Relaxed structures: F-43m AlSb(110) on Cc Ga2S3(010)

5 cells of AlSb(110) on 2 of Ga2S3(010), with [1-1-1] along [100]; the film is strained by +4.1% and −4.4% in the plane and +0.5% along its normal. The learned potential PET-MAD placed the film on the substrate, for up to three pairs of terminations. DFT then relaxed up to 6 Å on each side of the interface, with the rest of the substrate held and the rest of the film rigid, and the same atoms of each slab alone.

The interface (55 Al, 48 Ga, 72 S and 55 Sb atoms), relaxed in r2SCAN+rVV10:
230
Lattice="-5.7361 9.5144 0 -8.3181 -9.5144 0 0 0 60.48" pbc="T T F"
S -7.426 -4.072 7.847
S -6.135 5.443 7.847
Ga -6.379 -2.87 9.309
Ga -5.088 6.644 9.309
S -9.849 -6.145 9.796
S -11.32 -2.636 9.777
S -4.293 -2.636 9.777
S -8.558 3.369 9.796
Ga -7.875 -5.024 9.88
Ga -6.584 4.49 9.88
Ga -4.382 -4.657 10.786
S -8.19 -2.863 10.822
Ga -3.091 4.858 10.786
S -6.899 6.651 10.822
S -6.165 -5.989 10.939
S -10.065 0.266 10.939
S -3.038 0.266 10.939
S -4.874 3.525 10.939
Ga -8.579 1.755 11.406
Ga -1.552 1.755 11.406
S -8.347 -7.591 12.93
S -7.055 1.923 12.93
S -10.557 -4.46 12.991
Ga -8.599 -3.202 13.025
S -12.541 -1.36 13.01
S -5.514 -1.36 13.01
S -9.266 5.054 12.991
Ga -7.308 6.312 13.025
Ga -10.615 -0.057 13.079
Ga -3.587 -0.057 13.079
Ga -7.074 -0.002 14.044
Ga -0.046 -0.002 14.044
S -7.059 -4.531 14.115
S -10.812 1.899 14.124
S -3.785 1.899 14.124
S -5.768 4.983 14.115
Ga -5.108 -3.28 14.219
S -8.98 -1.292 14.232
S -1.953 -1.292 14.232
Ga -3.817 6.234 14.219
S -9.586 -6.066 16.198
S -11.436 -2.803 16.243
S -4.409 -2.803 16.243
Ga -11.514 1.505 16.168
Ga -4.487 1.505 16.168
S -8.295 3.448 16.198
S -13.452 0.248 16.255
S -6.425 0.248 16.255
Ga -7.672 -4.757 16.358
Ga -6.381 4.758 16.358
Ga -4.159 -4.757 17.226
Ga -2.868 4.758 17.226
S -7.923 -2.803 17.341
S -9.938 0.248 17.329
S -2.911 0.248 17.329
S -6.632 6.711 17.341
S -6.072 -6.066 17.386
Ga -8.001 1.505 17.416
Ga -0.974 1.505 17.416
S -4.781 3.448 17.386
S -8.568 -7.56 19.444
Ga -8.646 -3.252 19.369
S -12.454 -1.309 19.4
S -5.426 -1.309 19.4
S -7.277 1.954 19.444
Ga -7.355 6.263 19.369
S -10.584 -4.509 19.457
S -9.293 5.005 19.457
Ga -10.54 0 19.56
Ga -3.513 0.001 19.56
Ga -7.027 0 20.427
Ga 0 0.001 20.427
S -7.07 -4.509 20.53
S -10.791 1.954 20.543
S -3.764 1.954 20.543
S -5.779 5.005 20.53
Ga -5.133 -3.252 20.618
S -8.94 -1.309 20.587
S -1.913 -1.309 20.587
Ga -3.842 6.263 20.618
S -9.646 -5.991 22.453
Ga -4.549 1.494 22.534
S -4.346 -2.862 22.636
Ga -11.502 1.526 22.584
Ga -7.709 -4.779 22.74
S -11.464 -2.824 22.655
S -6.468 0.242 22.66
S -13.445 0.265 22.658
S -8.289 3.431 22.661
Ga -6.399 4.756 22.777
S -2.891 0.294 23.629
Ga -0.995 1.6 23.642
Ga -9.889 4.737 23.745
Ga -2.929 4.721 23.666
S -6.101 -6.061 23.808
S -7.775 -2.833 23.798
S -4.829 3.396 23.794
S -9.99 0.354 23.916
Ga -7.973 1.525 23.929
S -6.32 6.696 23.896
Ga -9.24 -3.029 25.365
S -5.303 -1.452 25.488
Ga -7.769 6.531 25.484
S -8.795 -7.317 25.689
S -10.804 -4.421 25.84
Ga -3.693 0.053 25.754
S -9.251 5.016 25.913
S -7.227 1.757 26.012
Ga -10.642 0.171 26.168
S -12.455 -1.084 26.449
Ga -6.929 -0.398 26.51
Ga -8.387 -9.201 26.726
S -8.989 -1.381 26.914
S -1.97 -1.175 26.949
S -3.957 1.648 27.294
S -10.176 1.985 27.435
S -8.184 -7.687 28.742
Ga -4.114 -0.019 28.728
Ga -11.798 2.553 28.729
S -6.079 -1.124 28.823
Sb -7.021 2.196 30.129
Sb -9.205 -3.486 30.152
Sb -4.881 7.81 30.241
Sb -5.27 -5.075 30.43
Al -6.71 -2.63 30.439
Al -8.485 -8.802 30.691
Al -10.688 -1.413 30.894
Sb -2.854 0.578 30.86
Al -8.391 4.329 30.9
Al -4.618 2.61 31.094
Al -9.49 -4.679 32.532
Sb -9.997 0.529 32.617
Al -7.379 1.001 32.564
Al -5.203 6.727 32.641
Sb -8.206 -7.096 32.721
Sb -6.103 -1.401 32.721
Al -11.367 2.91 32.677
Sb -7.811 6.172 32.719
Al -3.511 -1.047 32.825
Sb -3.801 4.407 32.792
Sb -9.135 -3.325 34.85
Sb -6.925 2.369 34.847
Al -8.667 -8.562 34.895
Sb -5.137 -5.194 34.891
Al -6.549 -2.86 34.902
Sb -13.061 -1.398 34.883
Al -10.456 -0.931 34.858
Sb -2.949 0.495 34.923
Al -4.325 2.845 34.908
Al -8.27 4.721 34.919
Sb -8.214 -7.109 37.074
Al -9.576 -4.758 37.074
Sb -6.034 -1.401 37.074
Al -3.438 -0.952 37.074
Sb -9.992 0.502 37.074
Al -7.396 0.951 37.074
Al -11.354 2.854 37.074
Sb -3.854 4.308 37.074
Sb -7.812 6.211 37.074
Al -5.216 6.659 37.074
Al -8.687 -8.564 39.264
Sb -5.145 -5.206 39.264
Sb -9.103 -3.304 39.264
Al -6.507 -2.855 39.264
Sb -13.061 -1.401 39.264
Al -10.465 -0.952 39.264
Sb -2.965 0.502 39.264
Sb -6.923 2.405 39.264
Al -4.327 2.854 39.264
Al -8.285 4.756 39.264
Sb -8.214 -7.109 41.454
Al -9.576 -4.758 41.454
Sb -6.034 -1.401 41.454
Al -3.438 -0.952 41.454
Sb -9.992 0.502 41.454
Al -7.396 0.951 41.454
Al -11.354 2.854 41.454
Sb -3.854 4.308 41.454
Sb -7.812 6.211 41.454
Al -5.216 6.659 41.454
Al -8.687 -8.564 43.644
Sb -5.145 -5.206 43.644
Sb -9.103 -3.304 43.644
Al -6.507 -2.855 43.644
Sb -13.061 -1.401 43.644
Al -10.465 -0.952 43.644
Sb -2.965 0.502 43.644
Sb -6.923 2.405 43.644
Al -4.327 2.854 43.644
Al -8.285 4.756 43.644
Sb -8.214 -7.109 45.834
Al -9.576 -4.758 45.834
Sb -6.034 -1.401 45.834
Al -3.438 -0.952 45.834
Sb -9.992 0.502 45.834
Al -7.396 0.951 45.834
Al -11.354 2.854 45.834
Sb -3.854 4.308 45.834
Sb -7.812 6.211 45.834
Al -5.216 6.659 45.834
Al -8.683 -8.586 48.001
Sb -5.144 -5.234 48.044
Sb -9.102 -3.331 48.044
Al -6.503 -2.877 48.001
Sb -13.06 -1.428 48.044
Al -10.461 -0.975 48.001
Sb -2.964 0.475 48.044
Sb -6.922 2.378 48.044
Al -4.323 2.831 48.001
Al -8.281 4.734 48.001
Sb -8.205 -7.098 50.169
Sb -6.025 -1.389 50.169
Sb -9.983 0.513 50.169
Sb -3.845 4.319 50.169
Sb -7.803 6.222 50.169
Al -9.559 -4.737 50.303
Al -3.421 -0.931 50.303
Al -7.379 0.972 50.303
Al -11.337 2.874 50.303
Al -5.199 6.68 50.303
Al -6.748 -3.294 51.842
Al -10.706 -1.392 51.842
Al -0.61 0.511 51.842
Al -4.568 2.414 51.842
Al -8.526 4.317 51.842
Sb -5.281 -5.371 52.646
Sb -9.239 -3.468 52.646
Sb -3.101 0.337 52.646
Sb -7.059 2.24 52.646
Sb -4.879 7.949 52.646

The strained slab of F-43m AlSb(110) alone (55 Al and 55 Sb atoms), relaxed in r2SCAN+rVV10:
110
Lattice="-5.7361 9.5144 0 -8.3181 -9.5144 0 0 0 35.84" pbc="T T F"
Sb -5.274 -5.376 6.719
Sb -9.232 -3.473 6.719
Sb -3.093 0.333 6.719
Sb -7.052 2.235 6.719
Sb -4.872 7.944 6.72
Al -6.734 -3.279 7.508
Al -10.692 -1.376 7.508
Al -0.596 0.527 7.509
Al -4.554 2.429 7.508
Al -8.512 4.332 7.508
Al -9.571 -4.727 9.073
Al -3.433 -0.921 9.073
Al -7.391 0.982 9.073
Al -11.349 2.885 9.073
Al -5.211 6.691 9.073
Sb -8.214 -7.088 9.197
Sb -6.035 -1.38 9.197
Sb -9.993 0.523 9.197
Sb -3.855 4.329 9.197
Sb -7.813 6.232 9.197
Sb -5.147 -5.23 11.328
Sb -9.105 -3.327 11.328
Sb -13.063 -1.424 11.328
Sb -2.967 0.479 11.328
Sb -6.925 2.381 11.328
Al -8.686 -8.578 11.375
Al -6.506 -2.869 11.375
Al -10.464 -0.967 11.375
Al -4.326 2.84 11.375
Al -8.284 4.742 11.375
Sb -8.214 -7.107 13.539
Al -9.577 -4.756 13.539
Sb -6.034 -1.399 13.539
Al -3.438 -0.95 13.539
Sb -9.992 0.504 13.539
Al -7.397 0.953 13.539
Al -11.355 2.856 13.539
Sb -3.854 4.31 13.539
Sb -7.812 6.213 13.539
Al -5.217 6.661 13.539
Al -8.688 -8.562 15.729
Sb -5.145 -5.205 15.729
Sb -9.103 -3.302 15.729
Al -6.508 -2.853 15.729
Sb -13.061 -1.399 15.729
Al -10.466 -0.95 15.729
Sb -2.965 0.504 15.729
Sb -6.923 2.407 15.729
Al -4.327 2.856 15.729
Al -8.286 4.758 15.729
Sb -8.214 -7.107 17.919
Al -9.577 -4.756 17.919
Sb -6.034 -1.399 17.919
Al -3.438 -0.95 17.919
Sb -9.992 0.504 17.919
Al -7.397 0.953 17.919
Al -11.355 2.856 17.919
Sb -3.854 4.31 17.919
Sb -7.812 6.213 17.919
Al -5.217 6.661 17.919
Al -8.688 -8.562 20.109
Sb -5.145 -5.205 20.109
Sb -9.103 -3.302 20.109
Al -6.508 -2.853 20.109
Sb -13.061 -1.399 20.109
Al -10.466 -0.95 20.109
Sb -2.965 0.504 20.109
Sb -6.923 2.407 20.109
Al -4.327 2.856 20.109
Al -8.286 4.758 20.109
Sb -8.214 -7.107 22.299
Al -9.577 -4.756 22.299
Sb -6.034 -1.399 22.299
Al -3.438 -0.95 22.299
Sb -9.992 0.504 22.299
Al -7.397 0.953 22.299
Al -11.355 2.856 22.299
Sb -3.854 4.31 22.299
Sb -7.812 6.213 22.299
Al -5.217 6.661 22.299
Al -8.684 -8.584 24.465
Sb -5.145 -5.232 24.508
Sb -9.103 -3.329 24.508
Al -6.504 -2.875 24.465
Sb -13.061 -1.426 24.508
Al -10.462 -0.973 24.465
Sb -2.965 0.477 24.508
Sb -6.923 2.38 24.508
Al -4.324 2.833 24.465
Al -8.282 4.736 24.465
Sb -8.205 -7.096 26.633
Sb -6.025 -1.387 26.633
Sb -9.983 0.516 26.633
Sb -3.845 4.321 26.633
Sb -7.803 6.224 26.633
Al -9.56 -4.735 26.767
Al -3.421 -0.929 26.767
Al -7.38 0.974 26.767
Al -11.338 2.877 26.767
Al -5.199 6.682 26.767
Al -6.748 -3.292 28.306
Al -10.706 -1.389 28.306
Al -0.61 0.513 28.306
Al -4.568 2.416 28.306
Al -8.526 4.319 28.306
Sb -5.281 -5.369 29.11
Sb -9.239 -3.466 29.11
Sb -3.101 0.34 29.11
Sb -7.059 2.242 29.11
Sb -4.879 7.951 29.11
